Relaxed structures: P63/mmc Hf2S(0001) on Im-3m Fe(100)

5 cells of Hf2S(0001) on 6 of Fe(100), with [1-100] along [001]; the film is strained by +1.8% and −2.1% in the plane and −0.1% along its normal. The learned potential PET-MAD placed the film on the substrate, for up to three pairs of terminations. DFT then relaxed up to 6 Å on each side of the interface, with the rest of the substrate held and the rest of the film rigid, and the same atoms of each slab alone.

The interface (54 Fe, 20 Hf and 10 S atoms), relaxed in r2SCAN+rVV10:
84
Lattice="-5.7099 0 0 -2.855 -8.5649 0 0 0 38.4" pbc="T T F"
Fe -5.71 -5.71 7.598
Fe -2.855 -5.71 7.598
Fe -5.71 -2.855 7.598
Fe -2.855 -2.855 7.598
Fe -2.855 0 7.598
Fe 0 0 7.598
Fe -7.137 -7.137 9.025
Fe -4.282 -7.137 9.025
Fe -4.282 -4.282 9.025
Fe -1.427 -4.282 9.025
Fe -4.282 -1.427 9.025
Fe -1.427 -1.427 9.025
Fe -5.71 -5.71 10.453
Fe -2.855 -5.71 10.453
Fe -5.71 -2.855 10.453
Fe -2.855 -2.855 10.453
Fe -2.855 0 10.453
Fe 0 0 10.453
Fe -7.137 -7.137 11.88
Fe -4.282 -7.137 11.88
Fe -4.282 -4.282 11.88
Fe -1.427 -4.282 11.88
Fe -4.282 -1.427 11.88
Fe -1.427 -1.427 11.88
Fe -5.71 -5.71 13.308
Fe -2.855 -5.71 13.308
Fe -5.71 -2.855 13.308
Fe -2.855 -2.855 13.308
Fe -2.855 0 13.308
Fe 0 0 13.308
Fe -7.139 -7.137 14.727
Fe -4.282 -7.138 14.732
Fe -4.282 -4.277 14.729
Fe -1.429 -4.283 14.726
Fe -4.284 -1.427 14.726
Fe -1.428 -1.432 14.729
Fe -2.866 -8.563 16.16
Fe -5.703 -5.706 16.155
Fe -2.865 -5.712 16.159
Fe -5.713 -2.855 16.157
Fe -2.858 -2.855 16.156
Fe -2.849 -0.003 16.154
Fe -7.134 -7.137 17.56
Fe -4.291 -7.137 17.636
Fe -4.28 -4.31 17.607
Fe -1.435 -4.231 17.576
Fe -4.289 -1.478 17.577
Fe -1.431 -1.4 17.609
Fe -5.812 -5.66 18.937
Fe -2.959 -0.042 18.94
Fe -2.74 -5.712 18.958
Fe -5.714 -2.857 19.016
Fe -2.861 -2.859 19.02
Fe -5.6 0 18.954
Hf -7.042 -7.135 20.882
Hf -4.293 -5.21 20.951
Hf -1.429 -3.905 20.957
Hf -4.287 -1.794 20.954
Hf -1.44 -0.499 20.95
Hf -3.3 -7.133 23.322
Hf -6.163 -5.432 23.398
Hf -3.314 -3.661 23.376
Hf -6.167 -2.035 23.378
Hf -3.308 -0.265 23.397
S -5.219 -7.132 25.118
S -2.393 -5.422 25.108
S -5.232 -3.712 25.131
S -2.377 -1.987 25.131
S -5.247 -0.277 25.108
Hf -3.304 -7.131 26.871
Hf -6.159 -5.418 26.871
Hf -3.304 -3.705 26.871
Hf -6.159 -1.992 26.871
Hf -3.304 -0.279 26.871
Hf -7.08 -7.134 29.281
Hf -4.225 -5.421 29.281
Hf -1.37 -3.708 29.281
Hf -4.225 -1.995 29.281
Hf -1.37 -0.282 29.281
S -5.151 -7.138 30.819
S -2.296 -5.425 30.819
S -5.151 -3.712 30.819
S -2.296 -1.999 30.819
S -5.151 -0.286 30.819

The strained slab of P63/mmc Hf2S(0001) alone (20 Hf and 10 S atoms), relaxed in r2SCAN+rVV10:
30
Lattice="-5.7099 0 0 -2.855 -8.5649 0 0 0 23.04" pbc="T T F"
Hf -7.087 -7.133 6.615
Hf -4.232 -5.42 6.615
Hf -1.377 -3.707 6.615
Hf -4.233 -1.994 6.615
Hf -1.377 -0.281 6.615
Hf -3.323 -7.134 8.937
Hf -6.178 -5.421 8.937
Hf -3.323 -3.708 8.937
Hf -6.178 -1.995 8.937
Hf -3.323 -0.282 8.937
S -5.248 -7.133 10.711
S -2.393 -5.42 10.711
S -5.248 -3.707 10.711
S -2.393 -1.994 10.711
S -5.248 -0.281 10.711
Hf -3.318 -7.13 12.473
Hf -6.173 -5.417 12.473
Hf -3.318 -3.704 12.473
Hf -6.173 -1.992 12.473
Hf -3.318 -0.278 12.473
Hf -7.094 -7.133 14.883
Hf -4.239 -5.42 14.883
Hf -1.384 -3.707 14.883
Hf -4.239 -1.994 14.883
Hf -1.384 -0.281 14.883
S -5.165 -7.137 16.421
S -2.31 -5.424 16.421
S -5.165 -3.711 16.421
S -2.31 -1.998 16.421
S -5.165 -0.285 16.421

The interface (54 Fe, 20 Hf and 10 S atoms), relaxed in r2SCAN+rVV10:
84
Lattice="-5.7099 0 0 -2.855 -8.5649 0 0 0 36" pbc="T T F"
Fe -5.71 -5.71 6.557
Fe -2.855 -5.71 6.557
Fe -5.71 -2.855 6.557
Fe -2.855 -2.855 6.557
Fe -2.855 0 6.557
Fe 0 0 6.557
Fe -7.137 -7.137 7.984
Fe -4.282 -7.137 7.984
Fe -4.282 -4.282 7.984
Fe -1.427 -4.282 7.984
Fe -4.282 -1.427 7.984
Fe -1.427 -1.427 7.984
Fe -5.71 -5.71 9.412
Fe -2.855 -5.71 9.412
Fe -5.71 -2.855 9.412
Fe -2.855 -2.855 9.412
Fe -2.855 0 9.412
Fe 0 0 9.412
Fe -7.137 -7.137 10.839
Fe -4.282 -7.137 10.839
Fe -4.282 -4.282 10.839
Fe -1.427 -4.282 10.839
Fe -4.282 -1.427 10.839
Fe -1.427 -1.427 10.839
Fe -5.71 -5.71 12.267
Fe -2.855 -5.71 12.267
Fe -5.71 -2.855 12.267
Fe -2.855 -2.855 12.267
Fe -2.855 0 12.267
Fe 0 0 12.267
Fe -7.137 -7.136 13.688
Fe -4.281 -7.137 13.687
Fe -7.137 -4.285 13.688
Fe -4.28 -4.283 13.687
Fe -4.28 -1.428 13.687
Fe -1.426 -1.427 13.686
Fe -2.856 -8.553 15.132
Fe -5.702 -5.711 15.123
Fe -2.858 -5.712 15.142
Fe -2.856 -2.869 15.132
Fe -5.709 -2.849 15.125
Fe -2.854 -0.008 15.125
Fe -7.101 -7.14 16.546
Fe -7.102 -4.286 16.547
Fe -4.278 -1.432 16.538
Fe -1.424 -1.427 16.538
Fe -4.312 -7.139 16.561
Fe -4.31 -4.283 16.56
Fe -2.817 -5.719 17.929
Fe -2.832 -8.49 17.954
Fe -2.839 -2.942 17.96
Fe -5.72 -2.753 18.021
Fe -2.861 -0.111 18.028
Fe -5.662 -5.706 18.085
S -4.507 -7.415 19.714
S -4.509 -3.977 19.723
S -7.341 -5.696 19.905
S -1.646 -2.286 19.86
S -4.5 -0.542 19.866
Hf -2.578 -7.411 21.507
Hf -5.404 -5.696 21.488
Hf -2.579 -3.979 21.507
Hf -5.42 -2.286 21.501
Hf -2.563 -0.539 21.499
Hf -6.326 -7.404 23.856
Hf -3.476 -5.696 23.86
Hf -6.326 -3.99 23.856
Hf -3.471 -2.265 23.857
Hf -0.617 -0.562 23.857
S -4.397 -7.409 25.637
S -7.252 -5.696 25.637
S -4.397 -3.983 25.637
S -1.542 -2.27 25.637
S -4.397 -0.557 25.637
Hf -6.324 -7.408 27.402
Hf -3.469 -5.695 27.402
Hf -6.324 -3.982 27.402
Hf -3.469 -2.269 27.402
Hf -0.614 -0.556 27.402
Hf -2.551 -7.414 29.708
Hf -5.406 -5.701 29.708
Hf -2.551 -3.988 29.708
Hf -5.406 -2.275 29.708
Hf -2.551 -0.562 29.708

The strained slab of P63/mmc Hf2S(0001) alone (20 Hf and 10 S atoms), relaxed in r2SCAN+rVV10:
30
Lattice="-5.7099 0 0 -2.855 -8.5649 0 0 0 23.04" pbc="T T F"
S -4.363 -7.398 6.589
S -7.218 -5.686 6.589
S -4.364 -3.972 6.589
S -1.508 -2.26 6.589
S -4.364 -0.546 6.589
Hf -8.124 -7.401 8.119
Hf -5.269 -5.688 8.119
Hf -2.415 -3.975 8.119
Hf -5.269 -2.262 8.119
Hf -2.414 -0.549 8.118
Hf -6.157 -7.405 10.602
Hf -3.302 -5.692 10.602
Hf -6.157 -3.979 10.602
Hf -3.302 -2.266 10.602
Hf -0.447 -0.553 10.602
S -4.229 -7.403 12.352
S -7.084 -5.69 12.352
S -4.229 -3.977 12.352
S -1.374 -2.264 12.352
S -4.229 -0.551 12.352
Hf -6.156 -7.402 14.118
Hf -3.3 -5.689 14.118
Hf -6.156 -3.976 14.118
Hf -3.3 -2.263 14.118
Hf -0.446 -0.55 14.118
Hf -8.093 -7.408 16.423
Hf -5.238 -5.695 16.423
Hf -2.383 -3.982 16.423
Hf -5.238 -2.269 16.423
Hf -2.383 -0.556 16.423
